Relaxed structures: amorphous Hf53Si47 oxynitride with 22% N

A learned potential made each cell by melting and quenching, and DFT then relaxed it at 0 K.

A cell of the glass, with its volume free (Hf19N14O51Si17), relaxed in r2SCAN+rVV10:
101
Lattice="11.1344 0 0 0 11.1344 0 0 0 11.1344" pbc="T T T"
Hf 4.309 2.835 0.084
Si 1.303 3.594 0.145
O 9.389 6.33 0.059
Hf 9.117 10.679 0.137
N 7.133 10.585 0.487
Si 10.144 7.731 0.561
O 4.598 0.838 0.712
O 2.074 2.208 0.668
O 3.103 6.984 0.696
Si 4.082 10.441 0.723
O 2.496 10.35 0.813
O 8.329 3.956 0.873
O 8.951 8.742 0.972
Hf 1.059 0.48 1.091
O 6.928 6.647 1.213
O 0.387 4.297 1.306
Hf 6.749 8.786 1.519
Hf 9.753 5.118 1.63
O 4.854 9.432 1.664
O 10.065 0.085 1.795
Hf 5.46 5.233 1.802
O 10.937 7.071 1.885
O 4.872 3.187 1.966
Si 3.261 6.742 2.276
O 3.425 5.075 2.413
O 0.433 9.501 2.76
N 4.844 7.03 2.983
Si 0.59 7.934 3.139
N 0.805 0.944 3.173
O 8.873 6.003 3.264
N 2.178 7.442 3.343
Si 10.729 10.85 3.291
N 7.295 8.783 3.428
O 6.324 4.821 3.501
Hf 4.253 3.529 3.915
Hf 6.836 6.79 3.919
O 10.685 7.733 4.384
O 2.482 2.767 4.486
Si 1.161 1.803 4.59
Si 9.677 6.501 4.643
N 9.707 10.68 4.574
O 10.682 5.266 4.886
Hf 3.719 7.182 4.869
Hf 7.655 10.265 4.87
O 5.492 2.5 4.992
O 3.968 5.102 5.151
N 10.893 2.609 5.261
O 8.356 6.907 5.529
O 5.72 10.185 5.532
N 7.794 1.111 5.562
O 5.726 7.116 5.603
O 1.363 0.555 5.716
Hf 9.778 1.029 6.016
Si 10.77 4.12 6.047
O 2.158 6.595 6.022
Si 6.631 2.197 6.104
O 3.49 8.823 6.136
O 7.248 3.596 6.722
Si 4.629 9.937 6.678
Hf 2.777 4.66 6.758
O 8.094 9.423 6.81
O 0.928 4.234 6.989
O 9.538 4.657 7
Hf 6.973 7.732 7.039
Si 1.985 0.221 7.191
N 3.703 0.189 7.201
O 3.64 3.005 7.33
O 5.893 1.598 7.439
Hf 2.156 7.794 7.604
O 1.579 9.862 7.748
Si 4.34 1.663 7.837
O 9.331 2.319 7.809
Si 8.469 3.732 7.803
N 10.095 10.987 7.78
N 5.46 8.991 7.896
Si 8.601 10.301 8.144
O 1.386 1.332 8.194
O 0.357 7.68 8.211
O 3.134 5.88 8.286
O 7.363 6.627 8.528
O 7.426 0.036 8.785
Hf 10.779 1.604 9.142
Hf 11.125 9.475 9.058
O 3.242 8.113 9.342
N 8.038 4.109 9.415
Si 4.773 8.675 9.386
O 9.052 9.319 9.41
O 4.367 1.69 9.473
O 0.297 3.234 10.091
Hf 6.162 0.483 10.229
Hf 3.745 6.083 10.211
O 5.502 7.463 10.213
Hf 7.189 5.866 10.325
O 4.649 10.068 10.269
N 0.005 0.044 10.455
O 8.975 1.666 10.582
Si 8.01 2.983 10.692
O 2.695 4.326 10.762
N 5.336 4.846 10.798
O 0.094 8.428 10.801
O 6.493 2.37 10.885

A cell of the glass, with its volume free (Hf19N14O49Si16), relaxed in r2SCAN+rVV10:
98
Lattice="10.6805 0 0 0 10.6805 0 0 0 10.6805" pbc="T T T"
O 3.406 0.397 0.099
O 2.888 5.425 0.08
Hf 6.07 7.103 0.057
O 9.739 9.481 0.101
O 2.826 8.627 0.387
N 1.255 3.586 0.504
O 9.218 4.592 0.48
O 7.404 0.623 0.748
Si 4.034 9.682 0.699
O 7.792 7.986 0.762
Si 1.031 1.832 1.171
Hf 6.603 3.656 1.262
Si 10.485 4.001 1.347
N 5.388 5.323 1.251
N 4.893 2.504 1.391
Hf 8.352 9.725 1.533
Hf 3.263 4.102 1.679
O 1.013 10.641 1.839
O 2.51 2.088 1.949
N 10.271 2.371 1.926
O 5.428 7.757 2.109
O 4.344 10.14 2.255
O 0.244 5.089 2.458
Si 5.034 6.229 2.625
O 3.337 6.311 2.683
O 7.659 3.157 2.775
O 9.797 8.907 2.782
Si 0.538 9.757 3.116
O 1.658 8.578 3.217
Hf 4.088 1.588 3.371
Hf 9.038 1.991 3.528
N 7.767 0.09 3.563
O 3.763 3.844 3.566
Si 2.488 7.293 3.792
Hf 5.244 9.006 3.784
O 8.69 6.257 3.937
N 5.876 5.782 4.006
O 10.519 0.026 4.26
Hf 10.443 5.432 4.378
O 7.086 8.199 4.419
O 9.994 3.495 4.518
O 4.952 0.062 4.591
O 2.563 1.584 4.56
O 5.542 2.472 4.621
O 1.552 6.315 4.612
Si 7.266 6.529 4.627
N 3.772 7.931 4.711
Hf 8.905 9.308 4.706
Hf 6.67 0.937 5.343
Hf 4.924 4.335 5.295
O 8.189 2.187 5.512
O 10.19 8.198 5.697
Si 2.377 2.17 6.053
O 7.374 6.215 6.205
O 3.388 3.467 6.328
O 1.977 9.574 6.277
O 0.884 2.482 6.426
O 10.58 5.035 6.391
Si 3.883 7.497 6.357
O 8.002 10.21 6.373
O 4.523 5.995 6.515
Hf 9.726 2.993 6.612
O 5.226 8.317 6.889
O 5.84 3.894 7.118
O 5.786 0.799 7.189
N 3.111 1.229 7.226
Hf 0.622 8.465 7.329
O 2.559 7.386 7.364
Si 2.568 10.402 7.551
O 9.559 1.289 7.68
Hf 4.63 2.454 7.848
Hf 6.245 6.364 7.814
Si 8.755 10.641 7.784
Si 10.611 5.277 8.008
O 9.969 6.77 8.174
O 9.526 9.282 8.185
N 9.479 4.082 8.441
Hf 5.662 9.693 8.395
O 3.686 9.626 8.468
O 1.215 10.221 8.465
N 1.481 5.194 8.711
N 7.016 8.132 8.769
O 7.573 0.208 8.926
O 4.694 6.775 9.247
Hf 2.635 6.944 9.434
Hf 8.839 7.815 9.537
O 0.924 7.99 9.496
N 3.483 3.035 9.649
N 7.437 5.776 9.605
O 5.441 1.276 9.655
Si 8.405 4.334 9.698
Si 2.141 4.155 9.847
Si 7.113 1.355 10.032
N 7.386 2.991 10.076
O 0.859 1.143 10.399
O 5.361 9.219 10.535
Hf 1.062 9.859 10.476
Si 4.17 1.847 10.664

A cell of the glass, with its volume free (Hf18N14O49Si17), relaxed in r2SCAN+rVV10:
98
Lattice="10.6659 0 0 0 10.6659 0 0 0 10.6659" pbc="T T T"
Hf 0.995 5.919 0.143
N 5.021 0.789 0.178
Hf 0.392 9.987 0.189
N 2.483 9.876 0.279
O 4.765 8.376 0.401
Hf 4.479 6.412 0.52
Si 8.44 3.19 0.714
O 0.748 7.892 0.914
O 7.644 4.626 0.989
Si 7.982 8.892 1.126
O 7.429 2.007 1.156
O 9.434 9.54 1.35
Si 6.26 0.937 1.376
O 3.052 5.316 1.362
O 9.802 3.126 1.55
O 7.773 7.218 1.553
N 6.755 9.982 1.641
Hf 3.318 0.387 1.737
O 2.905 2.364 1.704
O 1.015 0.466 1.891
N 0.323 5.58 2.07
O 5.23 5.842 2.333
Si 10.308 4.175 2.72
O 5.38 1.207 2.753
Hf 7.382 5.407 2.901
Si 3.674 5.561 2.947
Hf 0.686 7.369 2.875
Si 2.362 2.838 3.142
O 2.864 7.01 3.078
O 4.04 9.619 3.131
O 0.887 3.401 3.439
Si 0.943 0.236 3.474
O 9.574 7.575 3.643
O 3.433 4.071 3.663
N 8.939 4.439 3.697
O 1.415 9.342 3.708
Hf 5.918 10.185 3.747
N 2.267 1.279 3.97
O 7.106 7.14 4.13
O 10.258 0.46 4.265
N 7.9 9.696 4.329
O 6.421 4.494 4.485
Si 8.425 8.159 4.528
O 8.036 1.656 4.643
O 4.492 6.135 4.743
Hf 3.008 8.426 4.658
Si 8.817 0.294 4.986
O 1.375 7.191 5.115
O 5.262 8.511 5.12
Si 5.815 6.964 5.158
Hf 8.079 3.452 5.447
Si 2.633 1.111 5.645
O 5.717 0.274 5.673
Hf 4.566 4.171 5.804
O 3.174 10.212 5.783
N 3.85 2.22 5.984
O 8.709 7.86 6.121
O 2.668 4.743 6.154
O 9.017 5.201 6.507
O 6.563 6.488 6.509
O 1.308 1.04 6.559
Si 5.3 1.589 6.572
N 6.362 2.898 6.626
O 9.105 10.643 6.591
O 3.404 7.83 6.693
Hf 1.987 6.359 6.814
Si 8.157 6.501 6.915
Hf 4.722 9.476 7.022
N 9.087 2.637 7.239
O 4.78 4.958 7.669
O 6.469 9.015 7.82
Hf 10.545 1.093 7.864
N 5.135 0.831 8.123
O 0.704 5.808 8.237
Hf 8.627 9.231 8.169
O 0.758 3.028 8.268
Hf 9.861 4.362 8.346
Hf 7.424 2.2 8.417
O 8.56 7.096 8.353
O 7.515 4.843 8.538
Si 5.884 4.603 8.775
O 4.099 9.208 8.903
N 10.384 9.82 8.888
O 7.689 0.32 9.068
O 3.093 2.251 9.428
Si 4.647 1.825 9.487
N 5.761 3.107 9.506
Si 1.55 2.653 9.68
Hf 6.051 9.779 9.743
O 8.815 3.009 9.808
O 0.67 1.295 9.944
O 5.827 5.883 9.882
O 2.818 7.11 10.05
N 7.691 8.535 10.134
O 9.727 5.581 10.162
Hf 7.918 6.394 10.233
Si 3.324 8.691 10.222
O 1.357 3.996 10.502

A cell of the glass, with its volume free (Hf19N14O51Si17), relaxed in r2SCAN+rVV10:
101
Lattice="10.8262 0 0 0 10.8262 0 0 0 10.8262" pbc="T T T"
O 0.944 2.936 0.201
O 2.554 5.072 0.204
O 7.75 4.189 0.322
Si 10.673 1.814 0.491
Hf 2.094 7.539 0.546
Hf 6.318 10.385 0.747
Hf 2.577 0.514 0.896
O 5.499 5.567 0.933
Si 10.262 6.486 1.126
Si 5.052 7.125 1.057
O 9.395 2.382 1.226
Hf 4.002 4.122 1.203
O 9.091 7.631 1.185
Hf 9.701 9.722 1.198
O 0.418 0.521 1.337
N 2.573 9.388 1.302
Si 8.766 3.844 1.496
O 9.847 5.03 1.694
N 5.892 8.412 1.756
O 3.241 2.363 1.852
N 4.646 0.082 1.969
N 3.555 7.037 2.033
O 7.871 10.331 1.988
O 0.66 7.109 2.076
O 5.582 3.013 2.439
Hf 7.7 8.264 2.873
Hf 3.939 9.154 2.852
O 8.178 3.536 2.97
O 9.834 9.031 3.106
Hf 4.474 1.489 3.399
O 3.943 4.837 3.41
Si 3.337 6.365 3.509
O 7.939 6.403 3.531
Si 6.774 3.144 3.559
O 2.252 1.335 3.986
Hf 0.577 8.126 4.107
N 2.252 9.342 4.119
O 1.942 6.358 4.275
O 6.459 1.739 4.357
O 4.333 7.386 4.379
O 6.93 8.98 4.457
N 6.396 4.396 4.669
Si 4.709 4.362 4.853
Si 7.687 5.601 4.913
O 4.43 10.554 4.857
Si 1.875 10.749 4.987
N 4.16 2.807 5.246
Si 2.459 2.406 5.384
O 0.382 10.131 5.429
O 1.628 3.769 5.61
O 8.914 4.775 5.566
O 0.165 7.146 5.759
N 4.22 5.429 6.047
Si 4.274 7.133 6.012
O 7.298 6.685 6.05
N 2.235 0.986 6.315
Hf 1.58 5.732 6.34
Hf 7.323 8.65 6.344
O 8.887 9.801 6.256
Si 4.787 10.02 6.373
Hf 6.273 1.999 6.516
O 8.138 2.225 6.728
N 5.216 8.362 6.685
Si 10.314 10.15 6.836
O 6.188 10.778 6.76
O 2.896 7.348 6.896
O 10.406 0.863 7.361
Hf 8.553 4.072 7.39
O 3.727 10.06 7.665
O 0.184 5.572 7.824
N 6.555 4.012 7.92
Hf 4.504 4.421 7.887
N 10.824 9.06 8.04
N 4.666 2.116 8.068
O 2.522 4.801 8.21
Hf 2.867 1.031 8.252
O 8.111 8.191 8.299
Si 10.645 1.863 8.57
O 1.38 2.396 8.572
O 9.959 3.327 8.682
O 5.02 6.187 8.677
Hf 9.983 7.029 8.661
Hf 4.157 8.11 8.684
O 8.5 5.651 8.795
O 2.196 8.213 9.343
Si 0.994 9.359 9.331
O 5.813 9.259 9.524
Hf 1.109 4.482 9.617
Si 7.284 8.515 9.645
Si 5.126 2.016 9.731
O 1.787 10.746 9.655
Hf 6.746 5.223 9.803
O 10.18 1.081 9.933
O 3.78 1.204 10.238
O 4.948 3.597 10.242
O 6.35 1.233 10.401
N 0.125 6.291 10.382
O 6.957 7.127 10.388
O 8.128 9.59 10.525
O 4.132 7.558 10.607
O 0.219 8.935 10.706

A cell of the glass, with its volume free (Hf19N14O49Si16), relaxed in r2SCAN+rVV10:
98
Lattice="10.8468 0 0 0 10.8468 0 0 0 10.8468" pbc="T T T"
Hf 7.629 8.375 -0.001
O 5.127 6.707 0.123
Si 4.446 8.161 0.052
Hf 1.364 4.606 0.38
N 6.201 4.541 0.588
O 5.568 9.213 0.606
Si 6.728 0.676 0.842
O 9.974 2.275 0.927
O 2.23 2.561 1.031
Si 7.471 3.568 0.953
Hf 1.551 9.591 1.026
N 7.94 10.256 1.046
O 2.678 5.548 1.398
Si 5.852 5.969 1.433
O 3.455 8.36 1.391
O 10.718 10.471 1.376
O 7.386 2.069 1.519
O 7.19 7.007 1.654
O 5.428 0.605 1.854
O 10.84 4.694 1.868
O 8.423 4.28 2.124
Si 9.252 10.43 2.053
O 1.174 8.073 2.194
O 2.687 10.75 2.341
Hf 4.66 9.814 2.529
Si 9.645 5.22 2.805
O 9.603 6.799 2.821
Hf 9.772 2.6 2.862
N 5.002 6.117 2.917
Hf 2.933 6.788 2.868
Hf 2.496 1.831 2.964
O 9.141 0.755 3.219
O 9.353 9.244 3.216
O 0.752 2.535 3.295
Hf 7.828 7.762 3.532
N 6.222 8.987 3.474
O 3.899 2.848 3.824
Hf 0.23 7.879 3.991
O 1.533 6.438 4.223
O 3.499 8.495 4.239
O 9.6 4.504 4.279
Si 5.69 5.807 4.473
O 5.871 4.213 4.712
N 7.255 6.353 4.82
O 0.716 9.696 4.767
O 2.06 1.269 5.05
Si 6.054 9.699 4.985
N 4.635 10.725 4.961
Hf 9.451 10.434 5.12
Si 4.669 3.258 5.163
O 7.474 10.427 5.261
N 9.49 7.937 5.367
O 10.198 1.427 5.464
N 4.454 6.279 5.64
Hf 2.527 10.152 5.681
Si 4.097 7.921 5.759
Si 0.83 1.597 6.104
O 5.462 2.178 6.052
O 5.574 8.589 6.098
Hf 8.715 5.636 6.176
O 3.69 3.899 6.309
Si 4.952 0.722 6.411
N 2.842 8.446 6.774
O 0.997 2.953 6.903
Si 4.06 5.317 7.015
Si 9.555 8.375 6.996
O 1.075 0.259 7.095
N 9.319 10.021 7.294
O 3.683 0.379 7.381
O 10.433 5.474 7.406
O 6.086 0.192 7.465
O 7.801 4.595 7.55
O 8.585 7.22 7.629
O 2.655 5.816 7.714
O 0.113 8.125 7.922
Hf 1.109 4.444 8.159
O 5.165 5.249 8.198
Hf 7.741 0.054 8.603
Hf 2.145 7.744 8.609
Hf 0.079 10.581 8.8
Hf 9.907 6.701 9.235
O 6.953 9.142 9.186
Hf 4.781 10.584 9.177
N 9.398 1.104 9.268
Hf 6.809 4.905 9.26
N 3.836 8.646 9.457
O 2.403 3.469 9.604
O 10.654 3.701 9.683
N 1.006 6.105 9.787
O 1.102 1.118 9.887
O 1.299 9.269 9.894
N 6.382 0.802 10.036
O 7.982 6.329 9.961
O 3.605 0.929 10.217
Si 9.655 2.494 10.182
Si 2.389 1.976 10.325
O 8.184 3.424 10.281
O 9.534 8.4 10.259

A cell of the glass, with its volume free (Hf19N14O51Si17), relaxed in r2SCAN+rVV10:
101
Lattice="11.2085 0 0 0 11.2085 0 0 0 11.2085" pbc="T T T"
Hf 0.508 9.342 0.319
O 10.39 10.796 0.35
O 7.99 4.325 0.392
O 10.421 4.367 0.412
Si 9.187 5.446 0.425
O 2.377 9.887 0.399
O 4.984 10.389 0.657
Si 3.473 11.026 0.727
N 5.388 2.503 1.214
O 5.546 7.165 1.213
O 0.132 7.789 1.415
Hf 7.387 2.75 1.522
Hf 0.924 3.879 1.501
N 8.566 1.132 1.575
O 9.245 6.357 1.726
O 0.22 2.142 1.916
O 3.324 0.473 2.204
Hf 10.368 0.621 2.358
Si 10.666 6.751 2.427
O 0.612 5.579 2.576
O 0.4 10.101 2.556
Hf 4.037 2.271 2.714
Si 5.842 6.861 2.774
O 6.807 5.519 2.878
O 2.409 3.419 2.963
O 6.425 8.244 3.395
N 7.754 3.131 3.536
O 4.604 6.356 3.674
Si 6.652 4.328 4.01
O 10.394 7.035 3.984
N 5.15 3.47 4.112
Si 0.839 9.604 4.059
N 9.923 0.92 4.378
O 1.607 8.217 4.408
O 1.765 10.839 4.63
N 3.652 1.613 4.866
O 0.415 4.306 4.873
Hf 0.854 6.381 4.887
O 10.639 9.552 4.913
Hf 8.152 1.8 4.978
Hf 2.299 3.441 5.08
O 4.4 10.135 5.09
Si 3.217 0.03 5.226
O 2.663 5.443 5.179
Hf 6.439 9.013 5.183
Si 9.807 10.834 5.462
Si 5.007 2.533 5.589
N 6.701 4.939 5.638
Hf 4.648 5.8 5.577
O 8.039 7.966 5.612
N 8.121 10.813 5.839
N 5.052 7.72 6.062
N 6.349 1.713 6.265
O 8.918 3.196 6.324
O 1.003 2.438 6.473
N 4.082 3.658 6.507
O 9.126 5.62 6.605
Hf 10.846 4.003 6.693
Si 7.85 4.468 6.756
Si 8.642 7.2 6.831
O 0.394 5.987 6.854
O 2.909 11.056 6.904
O 10.646 11.079 6.915
Hf 4.113 9.162 7.034
O 5.937 9.852 7.251
O 9.964 7.919 7.499
Hf 7.046 0.169 7.551
Hf 1.189 0.681 7.716
O 7.552 7.077 8.037
Si 3.812 4.11 8.097
O 3.959 5.777 8.075
O 2.23 4.019 8.333
O 3.017 8.196 8.343
N 7.663 4.366 8.433
Hf 10.241 9.693 8.508
N 10.893 4.172 8.821
Hf 10.936 6.439 8.841
O 8.557 10.675 8.807
O 0.753 10.459 9.02
Si 3.06 6.772 9.091
O 1.24 1.87 9.215
O 4.674 3.363 9.222
Si 7.597 5.923 9.198
Si 1.171 3.466 9.431
O 5.878 0.075 9.523
O 1.551 6.355 9.458
O 9.727 1.706 9.631
Hf 9.025 3.472 9.822
O 10.851 8.312 9.9
N 9.108 6.018 10.03
O 5.589 8.589 10.073
O 6.329 6.093 10.161
Hf 5.212 1.941 10.459
O 7.338 2.089 10.515
O 3.816 6.75 10.518
Si 6.006 10.047 10.661
O 3.508 0.988 10.801
Si 5.339 7.168 10.841
Hf 8.658 0.429 10.852
O 1.721 3.796 10.926
O 7.5 10.036 11.199
